Relaxed point defects in Ga2Al4O9 (P-3c1)

Each is one defect in a periodic cell, named by the atoms that it adds and removes. Nearby atoms may have rearranged, and its site needn't be the most stable one. Unless it was free, the lattice is the bulk crystal's, which may come from another functional.

One interstitial Na atom (Al32Ga16NaO72, charge -1), loosely relaxed in r2SCAN:
121
Lattice="9.669 0 0 4.8345 8.3736 0 0 0 13.1524" pbc="T T T"
Al 4.828 2.794 0.218
Al 9.668 2.79 0.207
Al 7.25 6.97 0.218
Al 12.092 6.979 0.218
O 3.098 0.125 1.007
O 7.986 0.123 0.99
O 0.963 1.441 1.047
O 5.812 1.439 1.007
O 8.018 2.63 1.048
O 3.15 2.667 0.989
O 10.355 4.299 1.047
O 8.2 5.58 0.989
O 10.427 6.805 1.007
O 5.511 4.298 1.051
O 3.384 5.636 1.052
O 5.607 6.809 1.051
Ga 7.243 4.182 1.873
Ga 12.086 4.194 1.873
Ga 4.841 8.367 1.873
Ga 9.668 8.373 1.878
Al 2.412 1.414 2.385
Al 7.271 1.388 2.385
Al 4.833 5.581 2.411
Al 9.653 5.567 2.385
O 4.051 1.439 3.089
O 8.812 6.974 3.09
O 11.307 8.331 3.09
O 8.928 1.327 3.232
O 11.305 2.88 3.232
O 3.933 4.21 3.248
O 8.772 4.162 3.232
O 6.47 5.487 3.247
O 4.097 7.046 3.248
O 1.564 0.003 3.276
O 6.473 2.828 3.276
O 11.299 5.538 3.276
Al 4.785 2.76 4.078
Al 9.668 2.79 4.085
Al 7.301 6.948 4.077
Al 12.085 7.034 4.077
Na 9.669 8.372 4.329
Ga 7.23 4.164 4.619
Ga 12.076 4.214 4.619
Ga 4.863 8.366 4.619
O 8.219 2.735 5.45
O 3.367 2.763 5.404
O 10.344 4.073 5.45
O 8.007 5.721 5.404
O 12.794 8.26 5.404
O 10.44 1.562 5.45
O 5.508 4.064 5.468
O 12.851 5.755 5.467
O 5.809 6.924 5.467
O 5.598 1.537 5.62
O 10.618 6.942 5.62
O 7.953 8.265 5.619
Al 7.335 1.386 6.338
Al 2.382 1.473 6.339
Al 9.617 5.513 6.339
Al 4.833 5.582 6.299
Ga 9.666 8.372 6.625
Al 9.668 2.79 6.76
Al 4.839 2.862 6.807
Al 7.185 6.946 6.807
Al 12.144 6.937 6.807
O 6.919 0.109 7.642
O 8.789 1.488 7.634
O 3.697 1.75 7.641
O 1.565 2.678 7.634
O 8.98 4.202 7.633
O 4.128 4.35 7.62
O 6.252 5.586 7.62
O 8.718 6.514 7.642
O 4.12 6.809 7.619
O 1.725 0.124 7.668
O 6.497 2.628 7.667
O 11.113 5.618 7.668
Ga 9.664 0.009 8.457
Ga 7.262 4.184 8.456
Ga 12.079 4.176 8.456
Ga 4.836 -0.001 8.768
Al 2.399 1.429 8.983
Al 7.291 1.393 8.983
Al 9.647 5.549 8.983
Al 4.833 5.582 8.98
O 5.712 4.185 9.836
O 3.186 5.519 9.836
O 5.604 7.04 9.837
O 3.276 0.034 9.912
O 8.162 0.001 9.875
O 0.769 1.33 9.857
O 5.643 1.331 9.912
O 3.168 2.88 9.875
O 8.019 2.855 9.857
O 10.548 4.186 9.857
O 8.006 5.49 9.874
O 10.418 7.006 9.912
Al 4.836 2.81 10.697
Al 9.669 2.79 10.689
Al 7.233 6.969 10.697
Al 12.102 6.965 10.698
Ga 9.667 0.001 11.222
Ga 7.254 4.185 11.222
Ga 12.083 4.183 11.222
Ga 9.668 8.372 11.367
O 8.906 1.564 12.047
O 11.111 2.742 12.047
O 4.153 4.079 12.045
O 8.989 4.063 12.047
O 6.476 5.743 12.045
O 13.542 6.922 12.046
O 4.064 1.574 12.056
O 6.287 2.758 12.054
O 11.331 5.734 12.054
O 8.689 6.918 12.056
O 6.552 8.252 12.054
O 11.417 8.251 12.056
Al 2.404 1.398 12.884
Al 7.261 1.403 12.884
Al 4.834 5.581 12.888
Al 9.671 5.568 12.884

One interstitial Na atom (Al32Ga16NaO72, atomic moments summing to 1 μB), loosely relaxed in r2SCAN:
121
Lattice="9.669 0 0 4.8345 8.3736 0 0 0 13.1524" pbc="T T T"
Al 4.827 2.795 0.223
Al 9.668 2.79 0.21
Al 7.249 6.968 0.223
Al 12.093 6.98 0.223
O 3.097 0.126 1.003
O 7.99 0.124 0.988
O 0.962 1.443 1.049
O 5.812 1.439 1.004
O 8.02 2.63 1.048
O 3.147 2.669 0.988
O 10.354 4.297 1.048
O 8.199 5.576 0.988
O 10.426 6.805 1.003
O 5.511 4.298 1.053
O 3.384 5.637 1.053
O 5.606 6.809 1.052
Ga 7.243 4.181 1.873
Ga 12.085 4.195 1.873
Ga 4.842 8.368 1.873
Ga 9.668 8.372 1.866
Al 2.411 1.416 2.385
Al 7.273 1.388 2.385
Al 4.834 5.581 2.412
Al 9.652 5.565 2.385
O 4.049 1.446 3.086
O 8.807 6.97 3.087
O 11.314 8.328 3.086
O 8.926 1.325 3.245
O 11.308 2.879 3.245
O 8.771 4.166 3.245
O 1.563 0.007 3.28
O 6.476 2.828 3.28
O 3.931 4.212 3.256
O 6.471 5.484 3.256
O 11.297 5.535 3.28
O 4.099 7.047 3.256
Al 4.787 2.766 4.063
Al 9.668 2.79 4.089
Al 7.295 6.949 4.063
Al 12.088 7.029 4.063
Na 4.834 -0.001 4.297
Ga 7.235 4.172 4.619
Ga 12.081 4.206 4.619
Ga 4.853 8.366 4.619
O 3.376 2.754 5.437
O 8.011 5.732 5.437
O 12.783 8.257 5.437
O 10.429 1.558 5.465
O 8.221 2.747 5.465
O 5.513 4.063 5.47
O 10.354 4.065 5.465
O 12.848 5.751 5.47
O 5.808 6.929 5.47
O 5.597 1.527 5.615
O 10.61 6.947 5.615
O 7.962 8.27 5.614
Al 7.325 1.402 6.326
Al 2.373 1.455 6.325
Al 9.638 5.514 6.325
Al 4.833 5.581 6.297
Ga 9.667 8.372 6.569
Al 9.668 2.79 6.776
Al 4.85 2.862 6.793
Al 12.139 6.926 6.793
Al 7.18 6.955 6.793
O 6.745 0.1 7.634
O 8.742 1.462 7.633
O 3.79 1.604 7.633
O 1.612 2.652 7.633
O 4.136 4.33 7.624
O 8.981 4.256 7.633
O 6.266 5.602 7.624
O 8.8 6.667 7.634
O 4.098 6.812 7.624
O 1.721 0.123 7.663
O 6.498 2.633 7.663
O 11.117 5.614 7.663
Ga 9.664 0 8.469
Ga 2.417 4.181 8.469
Ga 7.254 4.189 8.469
Ga 9.669 8.373 8.818
Al 2.384 1.414 8.996
Al 7.284 1.413 8.996
Al 9.668 5.544 8.996
Al 4.833 5.581 8.988
O 10.424 1.327 9.849
O 3.179 2.864 9.85
O 8.023 2.867 9.849
O 5.718 4.189 9.835
O 10.557 4.176 9.849
O 3.185 5.511 9.835
O 8.015 5.507 9.849
O 5.597 7.044 9.835
O 3.273 0.028 9.903
O 8.142 -0.001 9.85
O 5.64 1.336 9.903
O 10.423 7.006 9.903
Al 4.836 2.815 10.702
Al 9.668 2.79 10.695
Al 7.229 6.966 10.701
Al 12.106 6.963 10.702
Ga 9.665 0.002 11.228
Ga 2.415 4.181 11.228
Ga 7.255 4.187 11.228
Ga 9.668 8.372 11.411
O 8.903 1.565 12.039
O 11.111 2.739 12.038
O 6.287 2.756 12.048
O 4.153 4.077 12.039
O 8.99 4.065 12.039
O 6.477 5.744 12.039
O 11.33 5.735 12.048
O 13.54 6.922 12.039
O 6.553 8.252 12.048
O 4.061 1.577 12.052
O 8.688 6.914 12.052
O 11.421 8.252 12.052
Al 2.4 1.399 12.886
Al 7.263 1.406 12.886
Al 4.834 5.581 12.889
Al 9.673 5.565 12.886

One interstitial Fe atom (Al32FeGa16O72, charge +2), loosely relaxed in r2SCAN:
121
Lattice="9.669 0 0 4.8345 8.3736 0 0 0 13.1524" pbc="T T T"
Al 9.677 2.782 0.224
Al 7.26 6.969 0.224
Al 12.094 6.968 0.224
O 3.106 0.126 1.08
O 7.934 0.111 1.082
O 0.983 1.44 1.081
O 5.746 1.43 1.089
O 8.01 2.609 1.08
O 3.218 2.677 1.088
O 5.562 4.242 1.09
O 10.335 4.289 1.086
O 3.41 5.613 1.081
O 8.238 5.648 1.086
O 5.611 6.795 1.081
O 10.46 6.786 1.086
Ga 7.337 4.205 1.899
Ga 12.035 4.231 1.901
Ga 9.659 8.287 1.902
Ga 4.843 8.364 1.904
Fe 4.84 2.781 2.184
Al 7.3 1.341 2.449
Al 2.364 1.374 2.449
Al 4.862 5.631 2.449
Al 9.677 5.573 2.453
O 8.923 1.316 3.288
O 4.056 1.375 3.286
O 6.455 2.806 3.283
O 1.667 2.869 3.295
O 4.015 4.167 3.284
O 8.78 4.174 3.293
O 6.505 5.488 3.294
O 11.338 5.497 3.294
O 4.072 7.049 3.289
O 8.913 7.05 3.295
O 6.367 8.354 3.289
O 11.189 8.363 3.294
Al 9.671 2.776 4.152
Al 7.257 6.976 4.153
Al 12.101 6.968 4.153
Al 4.841 2.78 4.431
Ga 7.281 4.214 4.703
Ga 12.05 4.179 4.705
Ga 9.698 8.324 4.706
Ga 4.842 8.365 4.688
O 10.44 1.553 5.497
O 8.201 2.731 5.488
O 10.337 4.06 5.504
O 12.875 5.715 5.489
O 8.035 5.756 5.505
O 5.814 6.921 5.497
O 10.656 6.901 5.505
O 12.775 8.244 5.497
O 7.953 8.272 5.488
O 5.591 1.524 5.554
O 3.379 2.76 5.553
O 5.554 4.059 5.553
Al 2.411 1.383 6.364
Al 7.268 1.376 6.363
Al 4.846 5.585 6.364
Al 9.675 5.573 6.364
Al 9.673 2.781 6.828
Al 7.261 6.971 6.828
Al 12.095 6.965 6.828
Al 4.842 2.782 6.951
O 1.737 0.105 7.654
O 6.578 0.101 7.659
O 3.868 1.425 7.682
O 8.712 1.431 7.654
O 1.651 2.617 7.659
O 6.504 2.618 7.682
O 4.153 4.303 7.682
O 8.99 4.293 7.657
O 6.295 5.626 7.659
O 11.128 5.618 7.657
O 4.076 6.809 7.654
O 8.911 6.808 7.657
Ga 7.27 4.191 8.483
Ga 12.077 4.178 8.482
Ga 9.681 8.348 8.484
Ga 4.842 8.363 8.48
Al 2.416 1.375 9.025
Al 7.272 1.384 9.026
Al 4.836 5.586 9.025
Al 9.677 5.573 9.029
O 5.609 1.305 9.846
O 3.179 2.855 9.846
O 5.738 4.185 9.846
O 0.773 1.314 9.871
O 8.029 2.853 9.868
O 10.56 4.177 9.871
O 3.186 5.505 9.868
O 8.027 5.504 9.872
O 5.606 7.038 9.87
O 10.443 7.036 9.872
O 8.144 8.359 9.869
O 12.982 8.366 9.871
Al 4.842 2.782 10.579
Al 9.677 2.781 10.703
Al 7.258 6.968 10.703
Al 12.095 6.969 10.703
Ga 7.275 4.183 11.228
Ga 12.08 4.186 11.227
Ga 9.677 8.347 11.227
Ga 4.843 8.363 11.229
O 4.044 1.544 12.029
O 6.31 2.71 12.03
O 4.168 4.089 12.03
O 8.93 1.546 12.079
O 11.146 2.741 12.09
O 8.99 4.059 12.083
O 6.49 5.714 12.091
O 11.332 5.734 12.082
O 8.71 6.925 12.083
O 13.537 6.939 12.079
O 6.563 8.232 12.078
O 11.393 8.262 12.09
Al 2.404 1.358 12.889
Al 7.292 1.383 12.89
Al 4.829 5.603 12.89
Al 9.678 5.573 12.905
Al 4.839 2.78 13.109

One interstitial Fe atom (Al32FeGa16O72, charge +4, atomic moments summing to 1.9 μB), loosely relaxed in r2SCAN:
121
Lattice="9.669 0 0 4.8345 8.3736 0 0 0 13.1524" pbc="T T T"
Al 9.673 2.797 0.205
Al 7.254 6.971 0.205
Al 12.08 6.978 0.205
O 7.908 0.13 1.072
O 3.101 0.156 1.085
O 0.993 1.459 1.071
O 5.644 1.491 1.117
O 7.981 2.607 1.084
O 3.301 2.737 1.12
O 5.555 4.142 1.116
O 10.312 4.295 1.089
O 3.42 5.609 1.086
O 8.232 5.668 1.089
O 5.602 6.784 1.071
O 10.462 6.781 1.089
Ga 0 0 1.895
Ga 7.378 4.227 1.897
Ga 11.988 4.276 1.897
Ga 9.64 8.243 1.896
Fe 4.834 2.79 2.189
Al 7.324 1.315 2.439
Al 2.312 1.375 2.438
Al 4.869 5.686 2.44
Al 9.667 5.582 2.46
O 6.347 2.753 3.248
O 4.113 4.119 3.249
O 6.32 0.003 3.278
O 8.921 1.327 3.278
O 4.046 1.5 3.251
O 1.676 2.898 3.278
O 8.755 4.175 3.3
O 6.505 5.473 3.278
O 11.344 5.494 3.299
O 8.908 7.077 3.299
O 13.728 7.062 3.278
O 6.358 8.359 3.277
Al 9.658 2.779 4.16
Al 7.247 6.994 4.159
Al 12.101 6.974 4.159
Al 4.835 2.792 4.512
Ga 0 0 4.698
Ga 11.996 4.188 4.757
Ga 7.298 4.264 4.757
Ga 9.713 8.295 4.758
O 10.43 1.569 5.48
O 8.168 2.734 5.461
O 10.296 4.067 5.501
O 12.886 5.707 5.461
O 8.043 5.797 5.502
O 5.813 6.93 5.479
O 10.668 6.882 5.502
O 12.763 8.248 5.479
O 7.952 8.306 5.461
O 5.577 1.515 5.556
O 3.358 2.786 5.556
O 5.569 4.073 5.555
Al 2.398 1.398 6.365
Al 7.259 1.378 6.366
Al 4.847 5.598 6.365
Al 9.669 5.582 6.383
Al 9.66 2.788 6.836
Al 7.253 6.987 6.836
Al 12.093 6.972 6.837
Al 4.834 2.792 6.996
O 1.727 0.118 7.639
O 6.571 0.106 7.649
O 8.703 1.437 7.64
O 1.641 2.63 7.648
O 6.292 5.638 7.649
O 4.073 6.819 7.64
O 3.857 1.433 7.678
O 6.5 2.625 7.678
O 4.146 4.317 7.678
O 8.978 4.303 7.652
O 11.123 5.624 7.652
O 8.906 6.821 7.652
Ga 0.001 0 8.464
Ga 7.263 4.202 8.476
Ga 12.067 4.189 8.475
Ga 9.677 8.357 8.476
Al 2.408 1.381 9.017
Al 7.268 1.395 9.017
Al 4.826 5.597 9.017
Al 9.669 5.582 9.032
O 5.602 1.309 9.832
O 3.168 2.867 9.832
O 5.733 4.196 9.833
O 8.137 0.005 9.863
O 0.77 1.324 9.863
O 8.025 2.861 9.862
O 10.555 4.189 9.868
O 8.019 5.512 9.868
O 12.847 5.519 9.862
O 5.595 7.045 9.864
O 10.433 7.046 9.868
O 8.135 8.366 9.862
Al 4.834 2.791 10.518
Al 9.673 2.793 10.681
Al 7.252 6.974 10.681
Al 12.083 6.98 10.681
Ga -0.001 -0.001 11.189
Ga 7.273 4.191 11.205
Ga 12.072 4.202 11.206
Ga 9.661 8.353 11.205
O 4.021 1.55 12.015
O 6.316 2.707 12.014
O 4.166 4.115 12.016
O 8.951 1.557 12.072
O 11.162 2.759 12.103
O 8.981 4.064 12.083
O 6.478 5.7 12.103
O 11.327 5.746 12.083
O 8.698 6.936 12.083
O 13.514 6.972 12.072
O 6.542 8.216 12.072
O 11.366 8.286 12.103
Al 2.382 1.333 12.834
Al 7.323 1.394 12.834
Al 4.799 5.643 12.835
Al 9.669 5.582 12.885
Al 4.836 2.79 13.025

One interstitial Fe atom (Al32FeGa16O72, atomic moments summing to 2 μB), loosely relaxed in r2SCAN:
121
Lattice="9.669 0 0 4.8345 8.3736 0 0 0 13.1524" pbc="T T T"
Al 4.842 2.802 0.229
Al 9.654 2.846 0.239
Al 7.303 6.984 0.234
Al 12.073 6.958 0.234
O 3.113 0.13 1.109
O 7.817 0.131 1.081
O 5.775 1.468 1.079
O 1.026 1.578 1.114
O 8.013 2.645 1.109
O 3.217 2.654 1.077
O 5.527 4.277 1.081
O 10.363 4.326 1.085
O 3.391 5.631 1.109
O 8.237 5.631 1.084
O 5.685 6.711 1.084
O 10.432 6.822 1.083
Ga 4.845 0.009 1.903
Ga 2.42 4.186 1.904
Ga 7.256 4.201 1.904
Ga 14.473 8.325 2.124
Al 2.425 1.405 2.438
Al 7.234 1.411 2.433
Al 4.844 5.547 2.431
Al 9.674 5.587 2.441
O 1.53 0.008 3.325
O 6.364 0.005 3.3
O 4.067 1.327 3.299
O 8.885 1.315 3.327
O 1.661 2.866 3.307
O 6.484 2.863 3.3
O 3.951 4.181 3.298
O 8.787 4.189 3.292
O 6.489 5.504 3.301
O 11.321 5.512 3.294
O 4.076 7.014 3.33
O 8.906 7.048 3.293
Al 4.835 2.788 4.136
Al 9.671 2.8 4.134
Al 7.262 6.969 4.136
Al 12.071 6.97 4.142
Ga 4.831 0.001 4.667
Ga 2.419 4.182 4.67
Ga 7.251 4.18 4.669
Ga 0.003 0.002 4.768
O 5.596 1.556 5.499
O 10.441 1.564 5.512
O 3.386 2.744 5.502
O 8.22 2.744 5.498
O 5.519 4.064 5.499
O 10.355 4.07 5.499
O 8.019 5.739 5.495
O 12.846 5.739 5.502
O 5.804 6.921 5.509
O 10.632 6.93 5.497
O 7.938 8.252 5.498
O 12.764 8.253 5.509
Al 2.433 1.397 6.337
Al 7.24 1.401 6.332
Al 4.831 5.565 6.332
Al 9.669 5.58 6.335
Al 4.834 2.787 6.813
Al 9.672 2.804 6.81
Al 7.263 6.962 6.808
Al 12.071 6.969 6.812
O 1.745 0.111 7.631
O 6.56 0.116 7.641
O 3.87 1.438 7.65
O 8.695 1.448 7.631
O 1.654 2.625 7.647
O 6.485 2.628 7.648
O 8.982 4.302 7.647
O 6.285 5.617 7.64
O 11.117 5.623 7.649
O 4.065 6.805 7.633
O 8.905 6.81 7.645
O 4.145 4.297 7.65
Ga 0.004 0.002 8.357
Ga 7.254 4.186 8.481
Ga 12.079 4.18 8.483
Ga 9.669 8.366 8.478
Al 2.426 1.397 9.013
Al 7.238 1.403 9.006
Al 4.831 5.558 9.001
Al 9.668 5.575 9.014
O 10.416 1.326 9.812
O 8.018 2.864 9.845
O 12.846 5.505 9.846
O 5.63 7.03 9.802
O 10.428 7.042 9.849
O 12.941 8.336 9.802
O 8.149 8.37 9.842
O 5.6 1.327 9.856
O 3.185 2.857 9.859
O 5.722 4.183 9.855
O 10.554 4.179 9.851
O 8.019 5.512 9.851
Al 4.839 2.794 10.71
Al 9.667 2.796 10.72
Al 12.051 6.948 10.721
Al 7.281 6.977 10.72
Ga 4.792 8.301 10.974
Ga 4.833 0.006 11.247
Ga 2.423 4.191 11.25
Ga 7.265 4.189 11.248
O 6.497 5.753 12.047
O 11.401 8.261 12.048
O 4.096 1.573 12.068
O 8.827 1.711 12.07
O 6.28 2.764 12.068
O 11.125 2.754 12.054
O 4.153 4.065 12.069
O 8.989 4.122 12.073
O 11.288 5.726 12.068
O 13.454 6.795 12.075
O 8.748 6.918 12.069
O 6.755 8.274 12.065
Al 2.462 1.437 12.915
Al 7.219 1.413 12.912
Al 4.853 5.561 12.914
Al 9.677 5.592 12.922
Fe 0.11 0.144 13.094

One interstitial Fe atom (Al32FeGa16O72, charge -2), loosely relaxed in r2SCAN:
121
Lattice="9.669 0 0 4.8345 8.3736 0 0 0 13.1524" pbc="T T T"
Al 9.636 2.8 0.209
Al 4.842 2.986 0.175
Al 7.24 6.949 0.2
Al 12.13 6.973 0.216
Fe 4.44 0.801 0.397
O 2.758 0.113 1.016
O 6.005 1.755 1.004
O 7.935 0.121 1.103
O 0.884 1.497 1.051
O 3.181 2.669 1.126
O 8.095 2.686 1.101
O 10.344 4.215 1.09
O 5.541 4.384 1.089
O 3.412 5.635 1.098
O 8.227 5.627 1.116
O 10.606 6.523 1.128
O 5.581 6.832 1.084
Ga 0.018 0.032 1.887
Ga 7.252 4.177 1.902
Ga 12.081 4.202 1.907
Ga 9.87 8.06 2.045
Al 2.475 1.377 2.438
Al 7.251 1.424 2.395
Al 9.684 5.466 2.445
Al 4.841 5.601 2.445
O 8.898 1.32 3.299
O 1.655 2.843 3.314
O 6.495 2.873 3.313
O 3.967 4.207 3.314
O 8.783 4.153 3.325
O 6.496 5.516 3.299
O 11.332 5.478 3.335
O 4.076 7.045 3.311
O 6.366 8.372 3.305
O 6.429 0 3.356
O 4.017 1.359 3.448
O 8.944 6.949 3.362
Al 4.835 2.807 4.149
Al 9.68 2.766 4.139
Al 7.258 6.973 4.142
Al 12.111 6.958 4.173
Ga 4.822 0.042 4.708
Ga 2.418 4.169 4.675
Ga 7.257 4.181 4.678
Ga 4.838 8.372 4.662
O 5.612 1.574 5.528
O 10.434 1.554 5.505
O 8.22 2.739 5.508
O 5.524 4.078 5.507
O 10.352 4.074 5.51
O 8.012 5.736 5.521
O 12.848 5.744 5.51
O 5.802 6.931 5.498
O 10.635 6.948 5.513
O 7.93 8.248 5.521
O 12.786 8.259 5.526
O 3.377 2.772 5.554
Al 4.834 5.588 6.339
Al 9.668 5.592 6.35
Al 2.417 1.401 6.354
Al 7.255 1.397 6.356
Al 4.829 2.794 6.828
Al 9.665 2.799 6.81
Al 7.259 6.982 6.823
Al 12.078 6.995 6.828
O 1.721 0.122 7.64
O 8.702 1.451 7.646
O 1.638 2.635 7.644
O 6.488 2.645 7.646
O 4.146 4.32 7.641
O 8.98 4.308 7.644
O 6.281 5.636 7.637
O 11.119 5.637 7.647
O 4.067 6.823 7.64
O 6.556 0.123 7.666
O 3.866 1.443 7.663
O 8.909 6.828 7.664
Ga 9.67 0.006 8.471
Ga 7.244 4.196 8.472
Ga 12.075 4.198 8.47
Ga 4.826 0.012 8.598
Al 2.414 1.403 9.024
Al 7.244 1.404 9.017
Al 4.825 5.591 9.005
Al 9.661 5.6 9.024
O 3.279 0.005 9.841
O 8.16 -0.001 9.815
O 5.613 1.343 9.844
O 10.424 1.35 9.84
O 3.162 2.924 9.792
O 8.016 2.872 9.837
O 5.698 4.194 9.827
O 10.536 4.203 9.846
O 7.985 5.505 9.816
O 12.845 5.534 9.836
O 5.598 7.047 9.821
O 10.431 7.041 9.877
Al 4.819 2.776 10.665
Al 9.652 2.813 10.695
Al 7.251 6.994 10.688
Al 12.09 6.984 10.694
Ga 9.634 0.004 11.216
Ga 2.437 4.186 11.24
Ga 7.239 4.228 11.224
Ga 9.695 8.308 11.547
O 3.804 1.878 11.926
O 8.891 1.575 12.04
O 6.265 2.794 11.984
O 11.049 2.794 12.039
O 11.329 5.731 12.046
O 8.603 6.692 12.014
O 11.653 8.224 12.012
O 6.523 8.255 11.98
O 8.953 4.06 12.06
O 4.152 4.211 12.074
O 6.436 5.739 12.063
O 13.593 6.918 12.06
Al 2.278 1.418 12.844
Al 7.237 1.429 12.862
Al 9.685 5.535 12.925
Al 4.842 5.649 12.931

One interstitial Fe atom (Al32FeGa16O72, charge -1, atomic moments summing to 1 μB), loosely relaxed in r2SCAN:
121
Lattice="9.669 0 0 4.8345 8.3736 0 0 0 13.1524" pbc="T T T"
Al 4.859 2.807 0.226
Al 12.071 6.95 0.212
Al 9.652 2.885 0.271
Al 7.313 6.994 0.257
O 7.793 0.116 1.069
O 5.781 1.475 1.088
O 3.257 2.675 1.087
O 5.531 4.276 1.082
O 10.364 4.359 1.106
O 3.385 5.628 1.11
O 8.234 5.641 1.103
O 5.674 6.687 1.059
O 10.431 6.833 1.087
O 3.122 0.145 1.152
O 1.073 1.716 1.191
O 8.009 2.66 1.153
Ga 4.856 0.02 1.911
Ga 2.429 4.186 1.91
Ga 7.248 4.212 1.918
Ga 14.473 8.339 2
Al 7.248 1.416 2.438
Al 4.843 5.566 2.421
Al 9.681 5.598 2.449
Al 2.424 1.414 2.46
O 1.533 0.011 3.324
O 6.365 0.015 3.305
O 4.072 1.339 3.316
O 8.89 1.322 3.325
O 1.681 2.891 3.341
O 6.484 2.868 3.314
O 3.96 4.197 3.304
O 8.793 4.2 3.306
O 6.489 5.512 3.301
O 11.325 5.526 3.301
O 4.077 7.036 3.304
O 8.913 7.052 3.304
Al 4.837 2.8 4.141
Al 9.674 2.8 4.134
Al 7.26 6.979 4.134
Al 12.083 6.982 4.135
Ga 0.006 0.005 4.699
Ga 4.834 0.006 4.671
Ga 2.419 4.189 4.677
Ga 7.254 4.183 4.672
O 5.6 1.558 5.503
O 10.438 1.561 5.504
O 3.39 2.747 5.507
O 8.217 2.746 5.502
O 5.522 4.067 5.498
O 10.35 4.074 5.504
O 8.019 5.741 5.493
O 12.851 5.743 5.497
O 5.802 6.926 5.497
O 10.633 6.932 5.498
O 7.942 8.254 5.498
O 12.771 8.253 5.499
Al 2.427 1.395 6.336
Al 7.245 1.393 6.332
Al 4.834 5.573 6.326
Al 9.667 5.582 6.339
Al 4.833 2.783 6.812
Al 9.667 2.795 6.808
Al 7.255 6.961 6.803
Al 12.076 6.969 6.81
O 1.747 0.105 7.623
O 6.548 0.111 7.629
O 3.87 1.433 7.647
O 8.687 1.44 7.628
O 1.657 2.627 7.626
O 4.14 4.292 7.639
O 8.973 4.294 7.647
O 6.287 5.602 7.622
O 11.112 5.619 7.641
O 4.071 6.807 7.627
O 8.896 6.803 7.642
O 6.482 2.621 7.652
Ga 0.014 0.012 8.392
Ga 7.248 4.175 8.49
Ga 12.068 4.167 8.483
Ga 9.659 8.356 8.479
Al 2.415 1.39 9.017
Al 7.235 1.387 9.009
Al 4.825 5.538 8.98
Al 9.653 5.552 9.016
O 10.414 1.327 9.769
O 5.716 4.168 9.844
O 10.538 4.159 9.845
O 8.007 5.504 9.85
O 12.823 5.478 9.81
O 5.632 6.993 9.773
O 10.402 7.027 9.834
O 12.904 8.292 9.771
O 8.141 8.362 9.845
O 5.595 1.314 9.856
O 3.188 2.845 9.852
O 8.015 2.842 9.86
Al 9.679 2.739 10.736
Al 4.837 2.785 10.712
Al 12.003 6.909 10.704
Al 7.265 6.978 10.738
Ga 4.693 8.123 11.021
Ga 2.425 4.201 11.251
Ga 7.278 4.179 11.255
Ga 9.652 8.372 11.257
O 6.494 5.741 12.037
O 13.367 6.646 12.011
O 11.398 8.255 12.036
O 4.108 1.572 12.075
O 6.285 2.757 12.071
O 11.141 2.785 12.056
O 4.163 4.045 12.061
O 8.983 4.143 12.09
O 11.234 5.711 12.055
O 8.766 6.899 12.069
O 6.859 8.246 12.132
O 8.809 1.787 12.156
Al 7.22 1.407 12.926
Al 2.473 1.467 12.933
Al 4.849 5.557 12.902
Al 9.665 5.595 12.934
Fe 0.3 0.378 12.993
